Relaxed structures from a DFT study of Co on Mo's site at the stacking fault on (110) in MoSi2 (I4/mmm)

They can include metastable forms and reference structures, such as a clean host or a free molecule. Learned potentials proposed many of the starting structures, and made any amorphous part.

A guest at one site (CoMo43Si88, net moment 1.7 μB), relaxed in r2SCAN:
132
Lattice="9.035 0 0 4.4965 7.8366 0 -2.2587 0 24.8242" pbc="T T T"
Si 1.103 0.639 1.175
Si 5.61 0.652 1.174
Co 3.383 1.959 1.176
Mo 7.901 1.959 1.176
Si 5.663 3.279 1.175
Si 10.191 3.266 1.175
Si 3.357 4.541 1.174
Si 7.884 4.566 1.175
Mo 5.631 5.877 1.176
Mo 10.149 5.877 1.176
Si 7.905 7.214 1.174
Si 12.414 7.189 1.175
Mo 0.011 0.006 3.427
Mo 4.515 0.005 3.43
Si 2.283 1.322 3.42
Si 6.781 1.312 3.44
Si 4.483 2.596 3.42
Si 9.02 2.607 3.44
Mo 2.251 3.913 3.43
Mo 6.755 3.912 3.427
Si 4.512 5.228 3.44
Si 9.03 5.229 3.432
Si 6.75 6.526 3.44
Si 11.267 6.525 3.432
Si 1.114 0.645 5.696
Si 5.631 0.646 5.702
Mo 3.383 1.959 5.697
Mo 7.9 1.959 5.698
Si 5.652 3.273 5.696
Si 10.171 3.272 5.702
Si 3.363 4.562 5.702
Si 7.876 4.561 5.696
Mo 5.631 5.878 5.698
Mo 10.149 5.878 5.684
Si 7.9 7.193 5.702
Si 12.422 7.194 5.696
Mo 0.001 0.001 7.966
Si 2.273 1.313 7.962
Si 6.789 1.311 7.963
Si 4.493 2.606 7.962
Si 9.013 2.607 7.962
Mo 2.248 3.92 7.968
Mo 6.766 3.918 7.966
Si 4.519 5.23 7.963
Si 9.038 5.23 7.961
Si 6.744 6.525 7.963
Si 11.261 6.525 7.961
Mo 9.016 7.835 7.968
Si 1.144 0.648 10.214
Si 5.66 0.647 10.214
Mo 3.383 1.959 10.214
Mo 7.901 1.96 10.213
Si 1.106 3.271 10.214
Si 5.623 3.271 10.214
Si 3.391 4.566 10.214
Si 7.909 4.566 10.214
Mo 5.632 5.878 10.213
Mo 10.149 5.877 10.213
Si 3.354 7.189 10.214
Si 7.872 7.19 10.214
Si 3.401 0.647 12.432
Si 7.919 0.648 12.431
Mo 1.124 1.959 12.428
Mo 5.641 1.959 12.429
Si 3.363 3.271 12.432
Si 7.881 3.271 12.431
Si 5.65 4.566 12.432
Si 10.167 4.566 12.432
Mo 3.372 5.877 12.429
Mo 7.889 5.878 12.428
Si 5.612 7.189 12.432
Si 10.129 7.189 12.431
Mo 2.258 0 14.673
Mo 6.775 0 14.674
Si 0.012 1.312 14.683
Si 4.529 1.312 14.683
Si 2.235 2.606 14.683
Si 6.753 2.607 14.683
Mo 4.506 3.918 14.674
Mo 9.024 3.918 14.672
Si 2.26 5.23 14.683
Si 6.778 5.231 14.684
Si 4.483 6.525 14.683
Si 9 6.525 14.684
Si -1.147 0.644 16.947
Si 3.37 0.644 16.948
Mo 1.124 1.959 16.943
Mo 5.642 1.959 16.944
Si 3.395 3.274 16.947
Si 7.913 3.275 16.947
Si 1.1 4.562 16.948
Si 5.618 4.562 16.948
Mo 3.372 5.878 16.945
Mo 7.89 5.877 16.944
Si 5.644 7.193 16.948
Si 10.161 7.193 16.948
Mo 6.777 0.001 19.215
Si 0.013 1.316 19.211
Si 4.528 1.314 19.211
Si 2.235 2.603 19.211
Si 6.755 2.604 19.211
Mo 4.506 3.918 19.215
Mo 9.023 3.921 19.213
Si 2.259 5.233 19.211
Si 6.777 5.233 19.213
Si 4.486 6.522 19.211
Si 9.003 6.522 19.213
Mo 6.757 7.835 19.213
Si -1.143 0.646 21.478
Si 3.374 0.648 21.471
Mo 1.124 1.959 21.482
Mo 5.641 1.959 21.48
Si 3.391 3.272 21.478
Si 7.909 3.27 21.472
Si 1.106 4.563 21.471
Si 5.619 4.562 21.477
Mo 3.372 5.877 21.48
Mo 7.89 5.877 21.494
Si 5.638 7.192 21.472
Si 10.161 7.192 21.477
Mo 2.256 0.005 23.748
Mo 6.787 0.006 23.749
Si 4.521 1.311 23.734
Si 6.762 2.607 23.734
Mo 4.496 3.912 23.749
Mo 9.027 3.913 23.748
Si 2.253 5.228 23.734
Si 6.771 5.229 23.742
Si 4.492 6.526 23.734
Si 9.009 6.525 23.742
Si 0.023 1.321 23.752
Si 2.225 2.597 23.752

A guest at one site (CoMo43Si88, net moment 1.5 μB), relaxed in r2SCAN:
132
Lattice="9.035 0 0 4.4965 7.8366 0 -2.2587 0 24.8242" pbc="T T T"
Si 1.114 0.646 1.178
Si 5.632 0.645 1.178
Mo 3.383 1.959 1.183
Mo 7.901 1.959 1.183
Si 5.651 3.273 1.179
Si 10.169 3.273 1.178
Si 3.362 4.564 1.178
Si 7.88 4.563 1.179
Mo 5.631 5.878 1.183
Mo 10.149 5.878 1.184
Si 7.9 7.191 1.178
Si 12.418 7.192 1.179
Si 2.271 1.315 3.445
Si 6.787 1.314 3.443
Si 4.495 2.603 3.445
Si 9.014 2.604 3.443
Si 4.517 5.232 3.442
Si 9.034 5.232 3.443
Si 6.745 6.523 3.442
Si 11.263 6.523 3.443
Mo 0.002 0 3.455
Mo 2.247 3.919 3.454
Mo 6.764 3.917 3.454
Mo 9.015 7.835 3.454
Si 1.115 0.646 5.714
Si 5.632 0.646 5.703
Mo 3.383 1.959 5.733
Mo 7.9 1.959 5.721
Si 5.651 3.272 5.714
Si 10.169 3.272 5.703
Si 3.363 4.562 5.701
Si 7.876 4.56 5.708
Mo 5.631 5.877 5.719
Mo 10.148 5.877 5.731
Si 7.899 7.192 5.701
Si 12.421 7.194 5.708
Mo 0.013 0.012 7.995
Mo 4.523 0.004 7.999
Si 2.281 1.322 8.003
Si 6.789 1.309 7.97
Si 4.486 2.596 8.002
Si 9.013 2.609 7.97
Mo 2.244 3.915 7.999
Mo 6.754 3.907 7.995
Si 4.514 5.23 7.957
Si 9.027 5.224 7.968
Si 6.749 6.525 7.957
Si 11.271 6.531 7.968
Si 1.163 0.643 10.231
Si 5.665 0.642 10.211
Co 3.385 1.96 10.164
Mo 7.901 1.959 10.239
Si 1.101 3.277 10.211
Si 5.604 3.275 10.231
Si 3.399 4.551 10.185
Si 7.902 4.569 10.216
Mo 5.632 5.878 10.21
Mo 10.149 5.878 10.221
Si 3.361 7.187 10.216
Si 7.865 7.204 10.185
Si 7.932 0.627 12.431
Si 3.384 0.687 12.404
Mo 1.141 1.945 12.41
Mo 5.624 1.973 12.411
Si 3.381 3.23 12.404
Si 7.869 3.291 12.431
Si 5.647 4.564 12.433
Si 10.175 4.556 12.426
Mo 3.371 5.849 12.412
Mo 7.89 5.905 12.412
Si 5.615 7.191 12.433
Si 10.122 7.199 12.427
Mo 9.023 3.92 14.648
Mo 11.273 7.835 14.648
Mo 2.254 0.003 14.658
Si 0.008 1.315 14.679
Si 4.526 1.309 14.677
Si 2.239 2.609 14.677
Si 6.757 2.603 14.678
Mo 4.511 3.915 14.658
Si 2.262 5.225 14.674
Si 6.777 5.236 14.676
Si 4.484 6.519 14.676
Si 8.999 6.53 14.674
Si -1.147 0.643 16.943
Si 3.37 0.644 16.943
Mo 1.123 1.961 16.927
Mo 5.643 1.957 16.927
Si 3.396 3.275 16.943
Si 7.913 3.275 16.943
Si 1.102 4.563 16.943
Si 5.619 4.563 16.942
Mo 3.371 5.878 16.928
Mo 7.891 5.876 16.928
Si 5.643 7.192 16.941
Si 10.16 7.192 16.943
Mo 2.259 0 19.198
Mo 6.776 0 19.199
Si 0.011 1.315 19.207
Si 4.528 1.314 19.207
Si 2.237 2.604 19.207
Si 6.755 2.604 19.207
Mo 4.507 3.918 19.199
Mo 9.024 3.919 19.199
Si 2.259 5.233 19.207
Si 6.777 5.233 19.207
Si 4.486 6.523 19.207
Si 9.003 6.522 19.208
Si -1.145 0.645 21.472
Si 3.372 0.645 21.473
Mo 1.124 1.959 21.468
Mo 5.641 1.959 21.469
Si 3.393 3.273 21.473
Si 7.91 3.273 21.473
Si 1.103 4.564 21.473
Si 5.621 4.564 21.473
Mo 3.372 5.877 21.469
Mo 7.89 5.878 21.469
Si 5.641 7.192 21.473
Si 10.158 7.191 21.473
Mo 2.258 0 23.738
Mo 6.776 0 23.738
Si 0.01 1.314 23.737
Si 4.527 1.314 23.738
Si 2.238 2.604 23.737
Si 6.755 2.605 23.738
Mo 4.507 3.918 23.738
Mo 9.024 3.918 23.738
Si 2.258 5.232 23.738
Si 6.776 5.232 23.738
Si 4.486 6.523 23.738
Si 9.003 6.523 23.738

A guest at one site (CoMo43Si88, net moment 1.9 μB), relaxed in r2SCAN:
132
Lattice="9.035 0 0 4.4965 7.8366 0 -2.2587 0 24.8242" pbc="T T T"
Si 1.113 0.644 1.173
Si 5.632 0.645 1.175
Mo 3.383 1.959 1.183
Mo 7.899 1.961 1.183
Si 5.652 3.273 1.176
Si 10.169 3.273 1.175
Si 3.363 4.563 1.175
Si 7.88 4.564 1.176
Mo 5.633 5.875 1.183
Mo 10.149 5.878 1.183
Si 7.9 7.191 1.175
Si 12.418 7.192 1.174
Mo 0 0 3.448
Mo 4.517 0 3.449
Si 2.269 1.314 3.44
Si 6.785 1.312 3.434
Si 4.495 2.603 3.442
Si 9.017 2.604 3.433
Mo 2.248 3.918 3.448
Si 4.515 5.232 3.434
Si 9.037 5.234 3.442
Si 6.746 6.525 3.434
Si 11.263 6.523 3.44
Mo 6.766 3.918 3.463
Si 1.103 0.64 5.703
Si 5.635 0.647 5.697
Mo 3.375 1.952 5.718
Mo 7.905 1.955 5.716
Si 5.649 3.27 5.707
Si 10.167 3.272 5.697
Si 3.364 4.565 5.697
Si 7.882 4.566 5.707
Mo 5.627 5.881 5.716
Mo 10.156 5.885 5.719
Si 7.896 7.19 5.697
Si 12.429 7.197 5.703
Co 0.001 0 7.891
Mo 4.518 0 7.983
Si 2.274 1.313 7.965
Si 6.816 1.298 7.962
Si 4.497 2.609 7.966
Si 9.012 2.582 7.961
Mo 2.249 3.918 7.97
Mo 6.766 3.918 7.987
Si 9.035 5.227 7.966
Si 4.52 5.254 7.961
Si 6.716 6.539 7.961
Si 11.258 6.523 7.964
Si 1.102 0.648 10.204
Si 5.676 0.644 10.215
Mo 3.366 1.952 10.212
Mo 7.924 1.952 10.21
Si 1.107 3.262 10.218
Si 5.605 3.275 10.212
Si 3.39 4.575 10.218
Si 7.927 4.561 10.212
Mo 5.608 5.885 10.21
Mo 10.166 5.885 10.212
Si 3.394 7.188 10.204
Si 7.856 7.192 10.215
Si 3.399 0.647 12.43
Si 7.921 0.643 12.436
Mo 1.12 1.965 12.432
Mo 5.639 1.961 12.416
Si 3.361 3.271 12.434
Si 7.877 3.27 12.436
Si 5.654 4.567 12.436
Si 10.171 4.565 12.434
Mo 3.376 5.872 12.433
Mo 7.892 5.876 12.416
Si 5.611 7.193 12.436
Si 10.132 7.191 12.43
Mo 2.261 0 14.667
Mo 6.773 0 14.667
Si 0.011 1.311 14.685
Si 4.528 1.313 14.682
Si 2.235 2.608 14.683
Si 6.751 2.607 14.683
Mo 4.508 3.918 14.668
Mo 9.023 3.919 14.668
Si 2.261 5.229 14.684
Si 6.78 5.23 14.683
Si 4.485 6.525 14.685
Si 9.002 6.524 14.681
Si -1.147 0.644 16.947
Si 3.371 0.644 16.947
Mo 1.124 1.959 16.938
Mo 5.642 1.959 16.938
Si 3.395 3.274 16.947
Si 7.912 3.275 16.947
Si 1.101 4.562 16.947
Si 5.619 4.562 16.947
Mo 3.372 5.878 16.937
Mo 7.89 5.878 16.938
Si 5.643 7.193 16.947
Si 10.16 7.193 16.947
Mo 2.259 0 19.206
Mo 6.776 0 19.205
Si 0.011 1.314 19.21
Si 4.529 1.315 19.21
Si 2.237 2.604 19.21
Si 6.755 2.604 19.21
Mo 4.507 3.919 19.205
Mo 9.025 3.918 19.206
Si 2.259 5.233 19.21
Si 6.777 5.233 19.21
Si 4.485 6.522 19.21
Si 9.003 6.522 19.21
Si -1.145 0.645 21.473
Si 3.373 0.646 21.473
Mo 1.124 1.959 21.473
Mo 5.642 1.959 21.472
Si 3.393 3.273 21.474
Si 7.91 3.273 21.473
Si 1.104 4.564 21.473
Si 5.621 4.564 21.474
Mo 3.372 5.878 21.473
Mo 7.889 5.877 21.473
Si 5.641 7.191 21.473
Si 10.159 7.191 21.473
Mo 2.259 0 23.739
Mo 6.776 0 23.739
Si 0.01 1.314 23.736
Si 4.528 1.314 23.736
Si 2.238 2.604 23.737
Si 6.755 2.604 23.736
Mo 4.507 3.918 23.74
Mo 9.024 3.918 23.74
Si 2.259 5.232 23.736
Si 6.776 5.232 23.737
Si 4.486 6.522 23.736
Si 9.004 6.523 23.736

A guest at one site (CoMo43Si88, net moment 1.7 μB), relaxed in r2SCAN:
132
Lattice="9.035 0 0 4.4965 7.8366 0 -2.2587 0 24.8242" pbc="T T T"
Si 1.116 0.646 1.18
Si 5.633 0.648 1.173
Mo 3.383 1.959 1.188
Mo 7.901 1.959 1.186
Si 5.65 3.272 1.18
Si 10.168 3.27 1.173
Si 3.365 4.563 1.173
Si 7.878 4.562 1.18
Mo 5.631 5.877 1.186
Mo 10.149 5.877 1.2
Si 7.897 7.191 1.173
Si 12.42 7.192 1.18
Si 6.781 1.311 3.436
Si 9.02 2.607 3.436
Si 4.513 5.229 3.437
Si 9.029 5.229 3.444
Si 6.75 6.526 3.437
Si 11.268 6.525 3.444
Mo 0.011 0.006 3.455
Mo 4.514 0.005 3.454
Si 2.281 1.321 3.453
Si 4.484 2.596 3.453
Mo 2.251 3.913 3.454
Mo 6.755 3.912 3.455
Si 1.1 0.638 5.703
Si 5.606 0.652 5.7
Co 3.383 1.959 5.706
Mo 7.9 1.959 5.708
Si 5.666 3.281 5.703
Si 10.195 3.266 5.701
Si 3.355 4.54 5.701
Si 7.881 4.564 5.701
Mo 5.631 5.877 5.707
Mo 10.149 5.877 5.708
Si 7.907 7.215 5.701
Si 12.416 7.19 5.701
Si 2.287 1.321 7.944
Si 4.48 2.598 7.943
Mo 0.009 0.006 7.962
Mo 4.513 0.004 7.965
Si 6.782 1.309 7.966
Si 9.019 2.609 7.966
Mo 2.253 3.914 7.965
Mo 6.757 3.913 7.962
Si 4.513 5.226 7.966
Si 9.03 5.226 7.958
Si 6.749 6.53 7.966
Si 11.268 6.529 7.958
Si 1.145 0.649 10.209
Si 5.662 0.649 10.216
Mo 3.383 1.959 10.21
Mo 7.901 1.959 10.208
Si 1.104 3.27 10.216
Si 5.621 3.269 10.209
Si 3.394 4.565 10.215
Si 7.906 4.564 10.211
Mo 5.632 5.878 10.209
Mo 10.149 5.878 10.194
Si 3.357 7.191 10.211
Si 7.869 7.19 10.215
Si 3.403 0.648 12.43
Si 7.919 0.648 12.43
Mo 1.123 1.96 12.422
Mo 5.642 1.958 12.422
Si 3.362 3.27 12.43
Si 7.881 3.271 12.43
Si 5.651 4.564 12.428
Si 10.167 4.569 12.43
Mo 3.37 5.878 12.422
Mo 7.892 5.877 12.422
Si 5.611 7.191 12.429
Si 10.13 7.186 12.43
Mo 2.258 0 14.665
Mo 6.776 0 14.668
Si 0.012 1.312 14.682
Si 4.53 1.312 14.681
Si 2.235 2.607 14.681
Si 6.753 2.606 14.681
Mo 4.507 3.918 14.666
Mo 9.024 3.918 14.667
Si 2.26 5.23 14.682
Si 6.778 5.23 14.681
Si 4.484 6.525 14.681
Si 9.001 6.525 14.682
Si -1.147 0.644 16.946
Si 3.37 0.644 16.946
Mo 1.124 1.959 16.937
Mo 5.641 1.959 16.938
Si 3.395 3.275 16.946
Si 7.913 3.275 16.946
Si 1.101 4.562 16.946
Si 5.619 4.562 16.946
Mo 3.373 5.877 16.938
Mo 7.89 5.878 16.937
Si 5.644 7.193 16.946
Si 10.161 7.193 16.946
Mo 2.259 0 19.206
Mo 6.776 0 19.207
Si 0.011 1.315 19.21
Si 4.528 1.314 19.21
Si 2.237 2.604 19.21
Si 6.755 2.604 19.21
Mo 4.507 3.919 19.207
Mo 9.025 3.918 19.206
Si 2.259 5.233 19.21
Si 6.777 5.233 19.21
Si 4.486 6.522 19.21
Si 9.003 6.522 19.21
Si -1.145 0.645 21.474
Si 3.373 0.645 21.474
Mo 1.124 1.959 21.475
Mo 5.641 1.959 21.476
Si 3.393 3.273 21.474
Si 7.911 3.273 21.474
Si 1.103 4.563 21.474
Si 5.621 4.564 21.474
Mo 3.372 5.877 21.476
Mo 7.89 5.877 21.476
Si 5.641 7.191 21.474
Si 10.159 7.191 21.475
Mo 6.777 0 23.745
Si 0.012 1.315 23.737
Si 4.527 1.314 23.738
Si 2.236 2.603 23.737
Si 6.756 2.605 23.738
Mo 4.506 3.918 23.745
Mo 9.023 3.92 23.744
Si 2.258 5.232 23.738
Si 6.776 5.232 23.739
Si 4.487 6.523 23.738
Si 9.004 6.523 23.739
Mo 6.756 7.834 23.744

A guest at one site (CoMo43Si88, net moment 1.7 μB), relaxed in r2SCAN:
132
Lattice="9.035 0 0 4.4965 7.8366 0 -2.2587 0 24.8242" pbc="T T T"
Si 1.121 0.648 1.177
Si 5.619 0.637 1.157
Mo 3.386 1.954 1.164
Mo 7.89 1.953 1.162
Si 5.646 3.269 1.177
Si 10.164 3.27 1.168
Si 3.368 4.566 1.168
Si 7.885 4.567 1.177
Mo 5.642 5.884 1.162
Mo 10.146 5.883 1.164
Si 7.913 7.199 1.157
Si 12.411 7.188 1.177
Mo 0 0 3.432
Mo 4.517 0 3.43
Si 2.269 1.312 3.439
Si 6.785 1.313 3.433
Si 4.499 2.603 3.439
Si 9.012 2.603 3.433
Mo 2.248 3.918 3.418
Mo 6.766 3.918 3.432
Si 4.52 5.234 3.433
Si 9.033 5.233 3.439
Si 6.746 6.523 3.433
Si 11.263 6.524 3.439
Si 1.112 0.644 5.7
Si 5.627 0.642 5.699
Mo 3.382 1.961 5.7
Mo 7.9 1.959 5.698
Si 5.654 3.274 5.699
Si 10.172 3.275 5.697
Si 3.36 4.562 5.697
Si 7.878 4.562 5.7
Mo 5.632 5.878 5.698
Mo 10.15 5.875 5.7
Si 7.904 7.194 5.699
Si 12.42 7.192 5.7
Mo 0.001 0 7.971
Mo 4.518 0 7.972
Si 2.272 1.312 7.963
Si 6.789 1.312 7.963
Si 4.494 2.606 7.963
Si 9.012 2.607 7.962
Mo 2.249 3.918 7.971
Mo 6.766 3.918 7.971
Si 4.52 5.23 7.962
Si 9.038 5.23 7.963
Si 6.743 6.525 7.963
Si 11.26 6.524 7.963
Si 1.144 0.648 10.215
Si 5.661 0.647 10.215
Mo 3.383 1.959 10.217
Mo 7.901 1.959 10.215
Si 1.106 3.271 10.214
Si 5.622 3.271 10.215
Si 3.391 4.566 10.214
Si 7.91 4.566 10.215
Mo 5.631 5.878 10.215
Mo 10.149 5.877 10.217
Si 3.353 7.189 10.215
Si 7.871 7.189 10.215
Si 3.401 0.647 12.432
Si 7.919 0.648 12.432
Mo 1.124 1.959 12.43
Mo 5.641 1.959 12.432
Si 3.363 3.271 12.432
Si 7.882 3.271 12.433
Si 5.65 4.566 12.432
Si 10.167 4.565 12.433
Mo 3.372 5.877 12.432
Mo 7.889 5.878 12.431
Si 5.612 7.189 12.432
Si 10.129 7.189 12.432
Mo 2.258 0 14.675
Mo 6.776 0 14.676
Si 0.013 1.312 14.684
Si 4.529 1.312 14.684
Si 2.235 2.606 14.684
Si 6.753 2.607 14.685
Mo 4.506 3.918 14.676
Mo 9.024 3.918 14.676
Si 2.26 5.23 14.685
Si 6.778 5.23 14.684
Si 4.483 6.525 14.684
Si 9.001 6.524 14.684
Si -1.147 0.644 16.948
Si 3.368 0.643 16.948
Mo 1.123 1.961 16.947
Mo 5.641 1.959 16.949
Si 3.394 3.274 16.948
Si 7.913 3.275 16.95
Si 1.101 4.562 16.95
Si 5.619 4.562 16.948
Mo 3.373 5.878 16.949
Mo 7.891 5.875 16.947
Si 5.645 7.194 16.948
Si 10.16 7.192 16.948
Mo 2.259 0 19.217
Mo 6.776 0 19.215
Si 0.01 1.312 19.208
Si 4.526 1.313 19.215
Si 2.24 2.604 19.208
Si 6.753 2.603 19.214
Mo 4.507 3.918 19.215
Mo 9.025 3.919 19.229
Si 2.261 5.234 19.214
Si 6.774 5.233 19.208
Si 4.487 6.524 19.215
Si 9.004 6.525 19.208
Si -1.138 0.648 21.47
Si 3.36 0.638 21.49
Mo 1.127 1.954 21.483
Mo 5.631 1.953 21.485
Si 3.387 3.269 21.47
Si 7.905 3.27 21.479
Si 1.109 4.567 21.479
Si 5.627 4.568 21.47
Mo 3.383 5.884 21.485
Mo 7.887 5.883 21.483
Si 5.654 7.199 21.49
Si 10.152 7.189 21.47
Co 2.259 0 23.736
Mo 6.776 0 23.736
Si 0.033 1.307 23.736
Si 4.539 1.32 23.736
Si 2.233 2.582 23.736
Si 6.759 2.607 23.736
Mo 4.507 3.918 23.736
Mo 9.024 3.918 23.736
Si 2.254 5.23 23.736
Si 6.781 5.255 23.736
Si 4.475 6.516 23.736
Si 8.981 6.529 23.736
